Relaxed point defects in Hf3ZrO8 (P-1)

Each is one defect in a periodic cell, named by the atoms that it adds and removes. Nearby atoms may have rearranged, and its site needn't be the most stable one. Unless it was free, the lattice is the bulk crystal's, which may come from another functional.

One interstitial Ag atom (AgHf48O128Zr16, charge +1), relaxed in r2SCAN:
193
Lattice="-8.469 10.4936 0.0014 -10.2303 0.0445 10.3886 10.2664 -0.026 10.3815" pbc="T T T"
O -3.999 5.13 1.338
O -8.243 10.371 1.315
O -1.627 3.397 1.701
O -5.859 8.642 1.71
Hf -0.91 1.517 2.358
Hf -5.121 6.766 2.387
Zr -3.346 3.709 2.82
Zr -7.596 8.916 2.785
O -2.609 1.791 3.474
O -6.845 7.024 3.47
O -0.305 0.046 3.821
O -4.929 2.741 3.949
O 0.153 2.675 3.914
O -4.467 5.371 3.873
O -9.174 7.95 3.947
O -4.038 7.972 3.946
O -7.275 4.441 4.341
O -2.149 4.433 4.323
O -6.4 9.627 4.316
O -11.535 9.683 4.336
Hf 1.211 0.893 4.935
Hf -3.795 1.099 4.979
Hf -8.026 6.328 4.984
Hf -2.894 6.33 4.979
Hf -0.464 4.126 5.41
Hf -5.557 4.16 5.42
Hf -9.841 9.353 5.417
Hf -4.66 9.394 5.417
Ag 2.499 3.07 5.45
O -2.078 0.784 6.058
O 3.007 0.781 6.08
O -1.166 6.022 6.058
O -6.304 6.053 6.067
O 0.633 2.443 6.438
O -3.518 7.762 6.441
O -4.41 2.525 6.451
O -9.099 5.126 6.535
O -3.973 5.129 6.529
O 1.171 5.066 6.539
O -8.659 7.746 6.456
O -8.245 10.311 6.5
O -13.338 10.393 6.532
O -3.097 10.367 6.523
O -1.637 3.433 6.912
O -6.738 3.457 6.919
O -10.993 8.69 6.924
O -5.856 8.683 6.9
O -0.724 8.659 6.899
O 3.711 3.594 7.148
Zr -6 1.544 7.574
Zr -0.914 1.508 7.576
Zr 4.277 1.521 7.601
Zr -10.233 6.779 7.589
Zr -5.109 6.776 7.568
Zr 0.019 6.751 7.564
Hf -8.448 3.735 8.017
Hf -3.338 3.727 8.019
Hf -12.697 8.988 8.023
Hf -7.562 8.956 8.015
Hf -2.43 8.951 8.003
Hf 1.811 3.752 8.132
O -2.609 1.841 8.687
O 2.527 1.844 8.661
O -7.723 1.852 8.681
O -11.965 7.1 8.686
O -6.825 7.092 8.685
O -1.702 7.068 8.671
O -0.209 0.114 9.048
O -5.338 0.13 9.07
O 4.912 0.106 9.051
O -10.022 2.78 9.133
O -4.898 2.766 9.14
O 0.233 2.757 9.147
O -9.57 5.377 9.072
O -4.448 5.368 9.066
O 0.687 5.354 9.078
O -14.261 8.026 9.14
O -9.127 8.01 9.141
O -3.996 8.003 9.126
O 1.122 7.977 9.131
O 5.37 2.715 9.16
O -12.384 4.486 9.507
O -7.253 4.477 9.497
O -2.132 4.451 9.5
O -16.618 9.718 9.501
O -11.491 9.713 9.503
O -6.362 9.708 9.484
O -1.247 9.68 9.49
O 2.965 4.426 9.604
Hf -8.898 1.111 10.165
Hf -3.78 1.104 10.183
Hf 1.349 1.089 10.169
Hf 6.474 1.072 10.173
Hf -2.882 6.337 10.167
Hf 2.252 6.333 10.195
Hf -13.137 6.373 10.18
Hf -8.003 6.356 10.174
Hf 4.72 4.131 10.625
Hf -10.685 4.181 10.59
Hf -5.553 4.165 10.6
Hf -0.432 4.152 10.611
Hf -14.915 9.425 10.605
Hf -9.79 9.41 10.602
Hf -4.664 9.4 10.589
Hf 0.458 9.378 10.586
O -7.197 0.804 11.272
O -2.069 0.8 11.276
O 3.058 0.798 11.258
O 8.175 0.767 11.256
O -6.312 6.045 11.294
O -1.187 6.031 11.278
O 3.964 6.028 11.273
O -11.431 6.067 11.278
O -9.562 2.523 11.625
O -4.432 2.507 11.644
O 0.699 2.489 11.64
O 5.824 2.471 11.647
O -8.667 7.748 11.644
O -3.541 7.739 11.629
O 1.584 7.716 11.639
O -13.788 7.771 11.646
O -3.994 5.141 11.717
O 1.131 5.126 11.72
O -9.123 5.155 11.701
O -13.352 10.402 11.721
O -8.219 10.39 11.696
O -3.103 10.372 11.699
O -6.757 3.389 12.049
O -1.595 3.41 12.095
O 3.539 3.407 12.119
O -0.705 8.644 12.088
O -10.961 8.671 12.099
O -5.835 8.671 12.079
Hf -6.003 1.539 12.751
Hf -0.865 1.526 12.758
Hf 4.246 1.517 12.761
Hf -10.237 6.792 12.762
Hf -5.101 6.799 12.753
Hf 0.017 6.75 12.761
Zr -8.476 3.73 13.126
Zr -3.301 3.732 13.191
Zr 1.801 3.707 13.207
Zr -12.682 8.993 13.207
Zr -7.555 8.991 13.196
Zr -2.436 8.967 13.184
O -7.748 1.777 13.834
O -2.576 1.815 13.859
O 2.538 1.792 13.857
O -11.937 7.076 13.873
O -6.786 7.129 13.876
O -1.679 7.052 13.851
O -0.223 0.127 14.241
O 4.9 0.123 14.241
O 0.664 5.344 14.25
O -5.354 0.162 14.258
O 0.211 2.722 14.328
O -4.894 2.777 14.322
O -9.546 5.37 14.258
O -4.397 5.421 14.26
O -9.142 7.986 14.323
O -4.007 7.998 14.319
O -7.076 4.62 14.481
O -2.125 4.45 14.719
O -11.492 9.714 14.71
O -6.361 9.705 14.707
Hf -7.981 6.392 15.324
Hf -3.76 1.118 15.353
Hf 1.359 1.093 15.36
Hf -2.826 6.385 15.362
Hf -0.408 4.146 15.799
Hf -5.349 4.284 15.772
Hf -9.774 9.418 15.792
Hf -4.647 9.409 15.795
O -2.053 0.812 16.445
O 3.072 0.803 16.447
O -6.254 6.081 16.417
O -1.132 6.057 16.438
O 0.729 2.508 16.832
O -4.373 2.553 16.818
O -8.624 7.768 16.824
O -3.502 7.78 16.831
O -3.885 5.174 16.926
O -8.198 10.371 16.903
O -1.597 3.454 17.301
O -5.834 8.698 17.296
Zr -0.857 1.535 17.952
Zr -5.092 6.795 17.965
Hf -3.301 3.727 18.413
Hf -7.545 8.976 18.392
O -2.579 1.849 19.062
O -6.824 7.075 19.054
O -0.193 0.121 19.437
O -4.435 5.365 19.453

One interstitial Ag atom (AgHf48O128Zr16, charge +2, atomic moments summing to 0.9 μB), relaxed in r2SCAN:
193
Lattice="-8.469 10.4936 0.0014 -10.2303 0.0445 10.3886 10.2664 -0.026 10.3815" pbc="T T T"
O -4.007 5.139 1.333
O -8.241 10.383 1.316
O -1.621 3.405 1.701
O -5.857 8.654 1.712
Hf -0.922 1.526 2.347
Hf -5.127 6.769 2.379
Zr -3.347 3.722 2.816
Zr -7.598 8.919 2.783
O -2.614 1.797 3.462
O -6.844 7.033 3.466
O -0.351 0.046 3.813
O 0.176 2.672 3.933
O -4.929 2.754 3.941
O -4.464 5.381 3.868
O -9.178 7.95 3.944
O -4.044 7.985 3.939
O -7.275 4.448 4.332
O -2.14 4.438 4.318
O -11.556 9.68 4.346
O -6.435 9.655 4.333
Hf 1.076 0.888 4.974
Hf -3.795 1.113 4.977
Hf -8.026 6.333 4.981
Hf -2.891 6.33 4.978
Ag 2.993 2.627 5.208
Hf -0.446 4.128 5.409
Hf -5.559 4.17 5.415
Hf -9.871 9.337 5.415
Hf -4.67 9.381 5.401
O -2.058 0.805 6.035
O 2.946 0.754 6.131
O -1.161 6.027 6.052
O -6.302 6.065 6.06
O -4.405 2.54 6.446
O 0.684 2.461 6.438
O -3.52 7.772 6.433
O -9.098 5.129 6.531
O -3.971 5.14 6.527
O 1.178 5.072 6.503
O -8.666 7.748 6.457
O -8.272 10.31 6.508
O -13.331 10.413 6.536
O -3.127 10.392 6.529
O -1.618 3.447 6.917
O -6.735 3.469 6.92
O -10.995 8.7 6.937
O -5.86 8.696 6.898
O -0.729 8.667 6.895
O 3.591 3.536 6.982
Zr -0.915 1.523 7.583
Zr -5.998 1.557 7.571
Zr -10.231 6.782 7.598
Zr -5.107 6.782 7.565
Zr 0.012 6.758 7.563
Zr 4.307 1.516 7.662
Hf -8.446 3.74 8.014
Hf -3.339 3.739 8.012
Hf -12.695 9.004 8.028
Hf -7.564 8.952 8.021
Hf -2.431 8.953 8.003
Hf 1.769 3.728 8.056
O -2.612 1.846 8.673
O 2.544 1.846 8.667
O -7.722 1.857 8.679
O -11.968 7.107 8.687
O -6.827 7.092 8.679
O -1.708 7.073 8.664
O -0.205 0.117 9.048
O 0.678 5.344 9.049
O -5.336 0.143 9.074
O 4.919 0.104 9.071
O 5.356 2.729 9.137
O -10.021 2.784 9.14
O -4.894 2.776 9.14
O 0.231 2.751 9.133
O -9.568 5.38 9.073
O -4.451 5.373 9.066
O -14.257 8.042 9.148
O -9.127 8.013 9.146
O -3.999 8.009 9.123
O 1.121 7.977 9.124
O 2.989 4.437 9.504
O -12.379 4.496 9.517
O -7.258 4.473 9.51
O -2.136 4.452 9.5
O -16.615 9.734 9.51
O -11.487 9.724 9.507
O -6.362 9.704 9.489
O -1.242 9.683 9.486
Hf -8.899 1.121 10.162
Hf -3.77 1.112 10.173
Hf 1.355 1.09 10.168
Hf 6.484 1.074 10.183
Hf -2.882 6.342 10.165
Hf 2.246 6.324 10.166
Hf -13.132 6.383 10.189
Hf -8 6.363 10.172
Hf 4.701 4.144 10.61
Hf -10.683 4.192 10.587
Hf -5.553 4.176 10.601
Hf -0.429 4.154 10.598
Hf -14.912 9.436 10.608
Hf -9.786 9.417 10.606
Hf -4.667 9.397 10.599
Hf 0.464 9.376 10.582
O -7.191 0.828 11.276
O -2.062 0.813 11.27
O 3.06 0.794 11.259
O 8.18 0.77 11.252
O -1.182 6.035 11.265
O 3.949 6.026 11.262
O -11.426 6.076 11.285
O -6.305 6.057 11.281
O -9.553 2.536 11.635
O -4.43 2.516 11.637
O 0.696 2.489 11.63
O 5.822 2.482 11.631
O -3.541 7.746 11.625
O 1.588 7.717 11.625
O -13.788 7.783 11.648
O -8.668 7.75 11.648
O -3.993 5.149 11.72
O 1.137 5.123 11.697
O -9.118 5.162 11.699
O -13.345 10.417 11.724
O -8.216 10.387 11.704
O -3.1 10.379 11.698
O -6.743 3.422 12.101
O -1.586 3.418 12.096
O 3.525 3.409 12.094
O -10.959 8.685 12.107
O -5.84 8.669 12.092
O -0.7 8.652 12.084
Hf -5.967 1.542 12.721
Hf -5.103 6.807 12.749
Hf 0.026 6.754 12.744
Hf -0.859 1.526 12.758
Hf 4.247 1.525 12.757
Hf -10.236 6.806 12.768
Zr -8.505 3.75 13.107
Zr -3.282 3.742 13.185
Zr 1.799 3.709 13.2
Zr -12.679 9.002 13.209
Zr -7.561 8.978 13.205
Zr -2.437 8.977 13.174
O -7.78 1.744 13.807
O 2.536 1.796 13.85
O -1.673 7.058 13.835
O -2.579 1.818 13.853
O -11.938 7.092 13.876
O -6.808 7.063 13.87
O -0.227 0.126 14.243
O 4.899 0.136 14.239
O 0.663 5.346 14.236
O -9.54 5.366 14.243
O -5.374 0.193 14.268
O 0.207 2.725 14.324
O -4.881 2.805 14.329
O -4.395 5.448 14.262
O -9.147 7.987 14.338
O -4.002 8.011 14.315
O -7.141 4.517 14.637
O -2.14 4.459 14.735
O -11.506 9.732 14.72
O -6.366 9.693 14.712
Hf -3.752 1.138 15.36
Hf 1.36 1.094 15.356
Hf -7.995 6.381 15.37
Hf -2.798 6.421 15.358
Hf -0.403 4.152 15.793
Hf -5.273 4.37 15.79
Hf -9.776 9.429 15.793
Hf -4.641 9.425 15.791
O 3.076 0.817 16.438
O -6.229 6.106 16.432
O -1.113 6.078 16.425
O -2.059 0.827 16.452
O 0.731 2.512 16.829
O -4.377 2.59 16.834
O -8.623 7.775 16.833
O -3.49 7.808 16.828
O -8.203 10.378 16.904
O -3.848 5.216 16.955
O -1.586 3.468 17.308
O -5.824 8.725 17.306
Zr -0.851 1.544 17.954
Zr -5.071 6.837 17.986
Hf -3.278 3.74 18.423
Hf -7.54 8.991 18.394
O -2.578 1.86 19.069
O -6.812 7.103 19.058
O -0.191 0.127 19.438
O -4.428 5.375 19.455

One interstitial S atom (Hf24O64SZr8, charge -2), loosely relaxed in r2SCAN:
97
Lattice="1.7794 10.4583 -0.0022 -9.3587 5.2644 0.0025 -0.8717 -5.2199 10.3862" pbc="T T T"
S -6.889 8.787 0.05
Hf -5.583 4.184 0.231
Hf -0.449 4.155 0.221
Hf -4.562 9.414 0.19
Hf 0.462 9.368 0.231
O -2.085 0.781 0.925
O -1.238 6.046 0.878
O -6.295 6.086 0.948
O -5.421 11.226 0.873
O -3.504 7.729 1.203
O -7.793 12.993 1.225
O -4.45 2.502 1.294
O -4.006 5.138 1.325
O -9.116 5.153 1.344
O -8.864 7.722 1.324
O -3.063 10.386 1.361
O -8.366 10.491 1.434
O -6.762 3.395 1.686
O -1.691 3.43 1.703
O -0.744 8.652 1.729
O -5.45 8.82 2.142
Hf -0.929 1.519 2.414
Hf -5.073 6.802 2.422
Hf -0.032 6.781 2.393
Hf -4.237 11.975 2.38
Zr -7.482 8.992 2.742
Zr -8.475 3.74 2.796
Zr -3.349 3.737 2.829
Zr -2.487 8.937 2.848
O -6.841 7.059 3.422
O -2.63 1.831 3.518
O -1.735 7.017 3.506
O -5.961 12.257 3.461
O -0.255 0.136 3.877
O -4.971 2.732 3.936
O -4.467 5.372 3.876
O 0.65 5.378 3.903
O 1.079 7.973 3.918
O -3.598 10.579 3.878
O 0.214 2.741 3.952
O -3.98 7.919 4.061
O -7.269 4.493 4.273
O -1.253 9.67 4.309
O -2.149 4.432 4.356
O -6.461 9.636 4.418
Hf -3.808 1.082 4.983
Hf -8.025 6.383 4.951
Hf -7.134 11.579 4.982
Hf -2.913 6.316 5.067
Hf -1.324 -1.077 5.423
Hf -5.565 4.154 5.389
Hf -0.397 4.166 5.402
Hf -4.719 9.318 5.466
O -7.18 0.77 6.014
O -6.314 6.08 6.025
O -2.089 0.798 6.076
O -1.189 6.036 6.097
O -4.401 2.488 6.432
O -9.551 2.584 6.411
O -4.89 -0.157 6.522
O -4.029 5.065 6.549
O -9.106 5.174 6.506
O -8.619 7.795 6.464
O -3.591 7.681 6.556
O -8.214 10.425 6.554
O -6.783 3.345 6.741
O -2.553 -1.795 6.88
O -1.608 3.441 6.892
O -5.901 8.657 6.962
Zr -6.014 1.509 7.527
Zr -0.856 1.545 7.559
Zr 0.044 6.803 7.59
Zr -5.343 6.682 7.728
Hf -4.26 -1.545 8.02
Hf -3.294 3.727 8.007
Hf -8.347 3.792 7.99
Hf -7.57 9.086 8.093
O -7.813 1.767 8.45
O -6.848 5.13 8.632
O -2.592 1.844 8.662
O -1.692 7.077 8.699
O -6.735 7.466 9.003
O -0.744 -2.449 9.088
O -5.346 0.137 9.052
O -0.208 0.158 9.066
O -4.9 2.784 9.085
O 0.21 2.779 9.102
O -4.328 5.376 9.124
O 0.672 5.39 9.104
O -4 8.003 9.197
O -3.028 -0.78 9.489
O -8.104 -0.583 9.511
O -2.095 4.446 9.503
Hf -3.771 1.099 10.145
Hf -7.971 6.326 10.133
Hf -8.854 1.244 10.188
Hf -2.844 6.371 10.198

One interstitial S atom (Hf24O64SZr8), loosely relaxed in r2SCAN:
97
Lattice="1.7794 10.4583 -0.0022 -9.3587 5.2644 0.0025 -0.8717 -5.2199 10.3862" pbc="T T T"
Hf -4.589 9.492 0.066
Hf -5.563 4.148 0.24
Hf -0.441 4.148 0.227
Hf 0.443 9.379 0.225
O -5.312 11.464 0.632
O -2.052 0.82 0.877
O -6.325 6.001 0.944
O -1.18 6.035 0.88
O -3.587 7.709 1.247
O -4.433 2.526 1.271
O -3.992 5.131 1.337
O -8.702 7.745 1.292
O -6.08 8.536 1.305
O -8.217 10.387 1.333
O -2.982 10.406 1.256
O -7.788 12.988 1.253
O -9.128 5.148 1.357
O -6.74 3.43 1.748
O -1.611 3.419 1.732
O -0.745 8.642 1.711
Hf -4.264 11.999 2.327
Hf -0.9 1.513 2.39
Hf -5.097 6.714 2.392
Hf -0.001 6.771 2.378
S -5.27 9.499 2.502
Zr -8.474 3.733 2.835
Zr -3.338 3.703 2.832
Zr -2.496 8.913 2.809
Zr -7.682 8.973 2.871
O -2.61 1.793 3.482
O -1.71 7.013 3.462
O -6.814 7.1 3.459
O -5.969 12.249 3.478
O -4.481 5.332 3.847
O -0.236 0.129 3.877
O -4.943 2.708 3.945
O 0.622 5.36 3.866
O 1.07 7.959 3.948
O -3.643 10.57 3.88
O 0.171 2.718 3.966
O -3.96 7.855 4.107
O -2.14 4.423 4.35
O -7.265 4.473 4.325
O -1.285 9.663 4.319
O -6.607 9.591 4.678
Hf -3.8 1.086 4.976
Hf -2.876 6.305 5.017
Hf -8.001 6.359 4.981
Hf -7.13 11.568 5.026
Hf -1.337 -1.075 5.409
Hf -5.552 4.148 5.405
Hf -0.415 4.165 5.436
Hf -4.697 9.358 5.491
O -6.279 6.077 6.041
O -7.177 0.846 6.076
O -2.077 0.816 6.056
O -1.165 6.055 6.084
O -4.402 2.515 6.446
O -8.63 7.789 6.449
O -4.878 -0.113 6.538
O -9.529 2.559 6.467
O -3.975 5.106 6.506
O -9.095 5.158 6.519
O -3.513 7.739 6.533
O -8.248 10.411 6.599
O -2.503 -1.765 6.922
O -1.597 3.435 6.905
O -6.741 3.455 6.896
O -5.796 8.73 7.037
Zr -0.86 1.524 7.56
Zr -5.992 1.554 7.582
Zr -5.119 6.783 7.584
Zr 0.028 6.784 7.604
Hf -4.219 -1.502 8.027
Hf -3.283 3.722 7.986
Hf -8.443 3.756 8.011
Hf -7.567 9 8.038
O -6.884 7.105 8.6
O -2.583 1.837 8.67
O -7.698 1.882 8.719
O -1.68 7.097 8.689
O -4.391 5.376 9.015
O -5.33 0.147 9.08
O -0.21 0.119 9.057
O -4.856 2.791 9.113
O 0.221 2.765 9.138
O 0.692 5.37 9.107
O -0.636 -2.464 9.161
O -3.994 7.996 9.169
O -7.196 4.558 9.394
O -3.017 -0.776 9.52
O -2.105 4.468 9.477
O -6.371 9.7 9.541
Hf -8.007 6.395 10.139
Hf -8.883 1.13 10.208
Hf -3.756 1.108 10.17
Hf -2.851 6.368 10.189

One interstitial S atom (Hf24O64SZr8, charge +2), loosely relaxed in r2SCAN:
97
Lattice="1.7794 10.4583 -0.0022 -9.3587 5.2644 0.0025 -0.8717 -5.2199 10.3862" pbc="T T T"
Hf -0.471 4.131 0.204
Hf -5.546 4.181 0.168
Hf -4.691 9.414 0.22
Hf 0.376 9.378 0.178
O -6.31 6.127 0.834
O -2.143 0.825 0.9
O -1.214 6.016 0.874
O -5.465 11.287 0.921
O -3.49 7.774 1.225
O -4.499 2.547 1.264
O -9.251 5.123 1.266
O -3.99 5.169 1.336
O -8.678 7.708 1.282
O -8.263 10.35 1.321
O -3.141 10.4 1.343
O -7.844 12.932 1.257
O -1.609 3.402 1.725
O -6.806 3.451 1.709
O -5.832 8.635 1.748
O -0.718 8.649 1.733
Hf -0.917 1.504 2.372
Hf -0.068 6.714 2.38
Hf -4.909 6.833 2.384
Hf -4.255 12.013 2.404
Zr -8.702 3.641 2.729
Zr -3.319 3.737 2.838
S -6.821 5.287 2.771
Zr -7.603 8.99 2.776
Zr -2.428 9.013 2.817
O -2.6 1.818 3.495
O -6.828 6.914 3.475
O -1.75 7.048 3.46
O -5.987 12.322 3.496
O 0.636 5.334 3.847
O -0.219 0.087 3.882
O -4.37 5.417 3.939
O -4.031 8.017 3.923
O -3.589 10.643 3.877
O 0.251 2.696 3.98
O -4.926 2.787 3.963
O 0.996 7.921 3.961
O -7.144 4.499 4.242
O -2.119 4.441 4.34
O -6.406 9.64 4.317
O -1.266 9.689 4.342
Hf -3.784 1.122 4.995
Hf -2.853 6.369 5.011
Hf -7.157 11.559 4.99
Hf -8.125 6.382 5.144
Hf -1.35 -1.087 5.431
Hf -0.437 4.15 5.43
Hf -4.683 9.413 5.419
Hf -5.437 4.169 5.491
O -7.213 0.825 6.059
O -2.062 0.819 6.076
O -1.153 6.047 6.062
O -6.332 6.055 6.065
O -9.545 2.554 6.45
O -3.539 7.781 6.442
O -4.877 -0.077 6.533
O -4.396 2.548 6.47
O -9.093 5.15 6.52
O -8.672 7.784 6.505
O -8.208 10.369 6.526
O -3.962 5.156 6.57
O -2.522 -1.78 6.917
O -6.756 3.468 6.861
O -1.628 3.463 6.938
O -5.871 8.699 6.916
Zr -0.922 1.547 7.618
Zr -6.018 1.556 7.568
Zr -5.131 6.803 7.583
Zr 0.003 6.765 7.58
Hf -4.225 -1.497 8.001
Hf -8.452 3.734 8.016
Hf -3.343 3.749 8.043
Hf -7.57 8.991 8.037
O -7.744 1.862 8.658
O -2.611 1.871 8.701
O -6.848 7.103 8.689
O -1.732 7.08 8.673
O 0.655 5.348 9.043
O -0.667 -2.482 9.145
O -5.356 0.141 9.07
O -0.224 0.108 9.056
O -4.922 2.778 9.135
O -4.486 5.39 9.084
O -4.023 8.019 9.129
O 0.213 2.751 9.151
O -3.037 -0.768 9.492
O -7.263 4.472 9.501
O -2.184 4.487 9.514
O -6.374 9.713 9.52
Hf -8.939 1.138 10.15
Hf -3.781 1.113 10.156
Hf -8.018 6.343 10.161
Hf -2.919 6.376 10.182

One interstitial S atom (Hf24O64SZr8, charge +4), loosely relaxed in r2SCAN:
97
Lattice="1.7794 10.4583 -0.0022 -9.3587 5.2644 0.0025 -0.8717 -5.2199 10.3862" pbc="T T T"
Hf -0.512 4.122 0.24
Hf -4.684 9.363 0.227
Hf 0.455 9.462 0.226
Hf -5.561 4.165 0.25
O -5.426 11.27 0.843
O -2.078 0.805 0.906
O -1.201 6.035 0.861
O -6.3 6.089 0.905
O -3.581 7.749 1.243
O -7.815 12.982 1.183
O -4.444 2.51 1.263
O -9.127 5.175 1.343
O -4.005 5.152 1.346
O -3.121 10.377 1.31
O -8.721 7.764 1.383
O -8.264 10.35 1.356
O -6.735 3.43 1.74
O -0.728 8.665 1.665
O -1.642 3.409 1.757
O -5.869 8.682 1.753
Hf -0.933 1.527 2.449
Hf -5.129 6.786 2.4
Hf -0.046 6.777 2.35
Hf -4.239 12.01 2.37
Zr -8.463 3.723 2.799
Zr -3.379 3.724 2.818
Zr -2.452 8.963 2.775
Zr -7.578 8.927 2.893
O -1.722 7.05 3.445
O -2.623 1.821 3.502
O -6.839 7.034 3.513
O -5.95 12.273 3.469
O 0.617 5.348 3.83
O -0.245 0.084 3.865
O -4.963 2.728 3.945
O -4.5 5.369 3.884
O 1.064 7.932 3.9
O -4.041 7.97 3.927
O -3.627 10.599 3.856
O 0.218 2.676 4.159
O -7.267 4.436 4.33
O -2.167 4.475 4.312
O -1.295 9.658 4.299
O -6.386 9.702 4.353
Hf -3.831 1.097 4.938
Hf -2.907 6.357 4.932
Hf -7.206 11.603 4.884
Hf -7.986 6.238 4.969
Hf -4.626 9.388 5.346
Hf -1.361 -1.13 5.375
Hf -5.54 4.165 5.417
Hf -0.523 4.214 5.394
O -2.133 0.754 6.015
O -6.294 6.041 6.114
O -1.234 6.061 6.082
O -7.34 0.726 6.23
O -9.58 2.506 6.447
O -4.373 2.564 6.432
O -3.497 7.767 6.425
O -8.258 10.406 6.432
O -4.907 -0.048 6.508
O -9.162 5.083 6.519
O -3.938 5.142 6.526
O -8.529 7.584 6.746
O -2.524 -1.742 6.946
O -1.555 3.341 6.906
O -6.758 3.412 6.907
O -5.752 8.687 6.951
Zr -4.979 6.753 7.534
Zr -1.103 1.349 7.562
Zr -5.88 1.627 7.585
Zr -0.082 6.801 7.599
Hf -6.716 10.266 7.74
Hf -4.252 -1.469 8.026
Hf -8.503 3.712 7.989
Hf -3.283 3.754 8.011
S -7.917 8.076 8.055
O -7.829 1.65 8.585
O -7.009 6.98 8.581
O -2.662 1.831 8.691
O -1.751 7.116 8.705
O 0.266 2.672 9.039
O 0.785 5.456 9.034
O -5.368 0.146 9.056
O -0.238 0.1 9.067
O -4.897 2.782 9.114
O -4.44 5.363 9.051
O -4.05 7.99 9.136
O -0.629 -2.452 9.209
O -2.06 4.489 9.445
O -3.062 -0.776 9.52
O -7.292 4.364 9.524
O -6.357 9.681 9.62
Hf -3.814 1.096 10.225
Hf -2.907 6.353 10.196
Hf -8.933 1.19 10.362
Hf -8.08 6.154 10.359

One interstitial S atom (Hf24O64SZr8, charge -1, atomic moments summing to 0.8 μB), loosely relaxed in r2SCAN:
97
Lattice="1.7794 10.4583 -0.0022 -9.3587 5.2644 0.0025 -0.8717 -5.2199 10.3862" pbc="T T T"
Hf -4.678 9.433 0.134
Hf -0.46 4.152 0.216
Hf 0.456 9.388 0.231
Hf -5.566 4.111 0.262
O -5.318 11.447 0.649
O -2.078 0.808 0.898
O -1.192 6.038 0.882
O -6.372 5.867 1.014
O -6.196 8.265 1.045
O -4.431 2.507 1.283
O -3.996 5.138 1.319
O -8.761 7.729 1.293
O -3.558 7.722 1.256
O -8.231 10.382 1.292
O -3.014 10.381 1.274
O -7.784 12.981 1.255
O -9.135 5.142 1.366
O -1.632 3.427 1.724
O -0.732 8.646 1.713
O -6.748 3.374 1.751
Hf -5.14 6.793 2.34
Hf -0.919 1.511 2.402
Hf 0 6.765 2.372
Hf -4.257 11.955 2.366
S -5.348 9.56 2.559
Zr -8.461 3.727 2.837
Zr -3.352 3.736 2.83
Zr -7.666 8.936 2.78
Zr -2.47 8.946 2.828
O -2.602 1.826 3.503
O -1.691 7.029 3.471
O -6.833 7.086 3.454
O -5.955 12.258 3.511
O -4.477 5.374 3.842
O 0.628 5.351 3.838
O -0.235 0.125 3.885
O 1.084 7.951 3.948
O -3.483 10.633 3.932
O -4.935 2.75 3.953
O 0.164 2.708 3.97
O -3.938 7.901 4.089
O -2.138 4.44 4.341
O -7.263 4.482 4.324
O -1.223 9.667 4.322
O -6.619 9.579 4.682
Hf -3.76 1.117 5
Hf -2.877 6.323 5
Hf -8.008 6.372 4.98
Hf -7.143 11.558 5.017
Hf -1.316 -1.083 5.42
Hf -5.548 4.17 5.4
Hf -0.411 4.164 5.423
Hf -4.697 9.382 5.457
O -6.281 6.091 6.043
O -2.047 0.804 6.084
O -7.174 0.85 6.06
O -1.161 6.06 6.08
O -4.394 2.526 6.459
O -9.531 2.553 6.465
O -3.972 5.117 6.509
O -9.072 5.16 6.522
O -3.507 7.74 6.523
O -8.628 7.798 6.455
O -4.87 -0.106 6.556
O -8.251 10.412 6.599
O -2.502 -1.77 6.931
O -6.736 3.45 6.885
O -1.607 3.445 6.898
O -5.776 8.74 7.026
Zr -5.986 1.549 7.578
Zr -0.854 1.542 7.57
Zr -5.108 6.78 7.587
Zr 0.023 6.783 7.613
Hf -4.23 -1.505 8.027
Hf -3.3 3.73 8.005
Hf -8.436 3.763 8.006
Hf -7.544 9.016 8.037
O -6.868 7.128 8.604
O -7.696 1.872 8.704
O -2.578 1.852 8.683
O -1.681 7.094 8.707
O -4.405 5.358 9.026
O -5.344 0.137 9.085
O -0.218 0.137 9.05
O -4.867 2.773 9.122
O 0.236 2.785 9.139
O 0.714 5.393 9.121
O -0.623 -2.445 9.159
O -3.995 7.977 9.167
O -7.197 4.594 9.351
O -3.022 -0.764 9.505
O -2.094 4.471 9.478
O -6.36 9.701 9.537
Hf -7.996 6.401 10.133
Hf -8.842 1.147 10.228
Hf -3.772 1.115 10.174
Hf -2.879 6.343 10.193
